Relaxed structures: Fm-3m Pt(111) on P-3m1 MgI2(0001)

9 cells of Pt(111) on 4 of MgI2(0001), with [01-1] along [11-20]; the film is strained by −0.4% and −0.4% in the plane and +0.8% along its normal. The learned potential PET-MAD placed the film on the substrate, for up to three pairs of terminations. DFT then relaxed up to 6 Å on each side of the interface, with the rest of the substrate held and the rest of the film rigid, and the same atoms of each slab alone.

The interface (I24Mg12Pt54), relaxed in r2SCAN+rVV10:
90
Lattice="8.3107 0 0 -4.1553 7.1972 0 0 0 44.8" pbc="T T F"
I 2.075 1.196 6.684
I 6.23 1.196 6.684
I -0.003 4.794 6.684
I 4.152 4.794 6.684
Mg 2.073 3.593 8.337
Mg 6.228 3.593 8.337
Mg -0.005 7.192 8.337
Mg 4.15 7.192 8.337
I -0.005 2.395 9.998
I 4.151 2.395 9.998
I -2.082 5.993 9.998
I 2.073 5.993 9.998
I 2.078 1.2 13.518
I 6.233 1.2 13.518
I 0 4.798 13.518
I 4.155 4.798 13.518
Mg 0 0 15.184
Mg 4.155 0 15.184
Mg -2.078 3.599 15.184
Mg 2.078 3.599 15.184
I 0 2.399 16.849
I 4.155 2.399 16.849
I -2.078 5.998 16.849
I 2.078 5.998 16.849
I 2.066 1.223 20.341
I 6.225 1.212 20.328
I 4.136 4.806 20.336
I 0 4.803 20.352
Mg 4.143 0.019 21.999
Mg 8.298 0.012 21.993
Mg 2.071 3.611 22.029
Mg 6.214 3.611 21.998
I -0.033 2.396 23.687
I 4.16 2.405 23.674
I -2.096 6.015 23.651
I 2.07 6.037 23.679
Pt -0.399 1.947 26.688
Pt 2.364 1.943 26.742
Pt 5.124 1.95 26.709
Pt -1.792 4.346 26.726
Pt 0.977 4.345 26.734
Pt 3.749 4.345 26.744
Pt -3.165 6.736 26.722
Pt -0.406 6.742 26.729
Pt 2.365 6.735 26.694
Pt 2.243 0.412 29.046
Pt 5.015 0.417 29.026
Pt 7.782 0.416 29.007
Pt 0.853 2.811 29.038
Pt 6.397 2.811 29.023
Pt -0.527 5.212 29.039
Pt 2.242 5.218 29.042
Pt 5.015 5.214 29.048
Pt 3.627 2.814 29.055
Pt 0.764 1.264 31.288
Pt 3.539 1.265 31.301
Pt 6.309 1.266 31.285
Pt -0.618 3.663 31.292
Pt 2.151 3.666 31.299
Pt 4.925 3.665 31.301
Pt -2.002 6.064 31.302
Pt 0.769 6.066 31.293
Pt 3.538 6.069 31.29
Pt -0.694 2.11 33.551
Pt 2.076 2.11 33.551
Pt 4.846 2.11 33.551
Pt -2.079 4.509 33.551
Pt 0.691 4.509 33.551
Pt 3.461 4.509 33.551
Pt -3.464 6.908 33.551
Pt -0.694 6.908 33.551
Pt 2.076 6.908 33.551
Pt 2.076 0.512 35.817
Pt 4.847 0.512 35.817
Pt 7.617 0.512 35.817
Pt 0.691 2.911 35.817
Pt 3.462 2.911 35.817
Pt 6.232 2.911 35.817
Pt -0.694 5.31 35.817
Pt 2.076 5.31 35.817
Pt 4.847 5.31 35.817
Pt 0.688 1.314 38.123
Pt 3.458 1.314 38.123
Pt 6.229 1.314 38.123
Pt -0.697 3.713 38.123
Pt 2.073 3.713 38.123
Pt 4.844 3.713 38.123
Pt -2.082 6.112 38.123
Pt 0.688 6.112 38.123
Pt 3.459 6.112 38.123

The strained slab of Fm-3m Pt(111) alone (Pt54), relaxed in r2SCAN+rVV10:
54
Lattice="8.3107 0 0 -4.1553 7.1972 0 0 0 25.6" pbc="T T F"
Pt -0.271 1.868 7.111
Pt 2.499 1.868 7.111
Pt 5.269 1.868 7.111
Pt -1.656 4.267 7.111
Pt 1.114 4.267 7.111
Pt 3.884 4.267 7.111
Pt -3.042 6.667 7.111
Pt -0.271 6.667 7.111
Pt 2.499 6.667 7.111
Pt 2.415 0.317 9.415
Pt 5.185 0.317 9.415
Pt 7.955 0.317 9.415
Pt 1.03 2.716 9.415
Pt 3.8 2.716 9.415
Pt 6.57 2.716 9.415
Pt -0.355 5.115 9.415
Pt 2.415 5.115 9.415
Pt 5.185 5.115 9.415
Pt 0.957 1.158 11.672
Pt 3.727 1.158 11.672
Pt 6.498 1.158 11.672
Pt -0.428 3.557 11.672
Pt 2.342 3.557 11.672
Pt 5.113 3.557 11.672
Pt -1.813 5.956 11.672
Pt 0.957 5.956 11.672
Pt 3.728 5.956 11.672
Pt -0.517 2.009 13.932
Pt 2.254 2.009 13.932
Pt 5.024 2.009 13.932
Pt -1.902 4.408 13.932
Pt 0.869 4.408 13.932
Pt 3.639 4.408 13.932
Pt -3.287 6.807 13.932
Pt -0.517 6.807 13.932
Pt 2.254 6.807 13.932
Pt 2.254 0.41 16.198
Pt 5.024 0.41 16.198
Pt 7.795 0.41 16.198
Pt 0.869 2.809 16.198
Pt 3.639 2.809 16.198
Pt 6.409 2.809 16.198
Pt -0.516 5.208 16.198
Pt 2.254 5.208 16.198
Pt 5.024 5.208 16.198
Pt 0.866 1.212 18.503
Pt 3.636 1.212 18.503
Pt 6.406 1.212 18.503
Pt -0.519 3.611 18.503
Pt 2.251 3.611 18.503
Pt 5.021 3.611 18.503
Pt -1.904 6.01 18.503
Pt 0.866 6.01 18.503
Pt 3.636 6.01 18.503
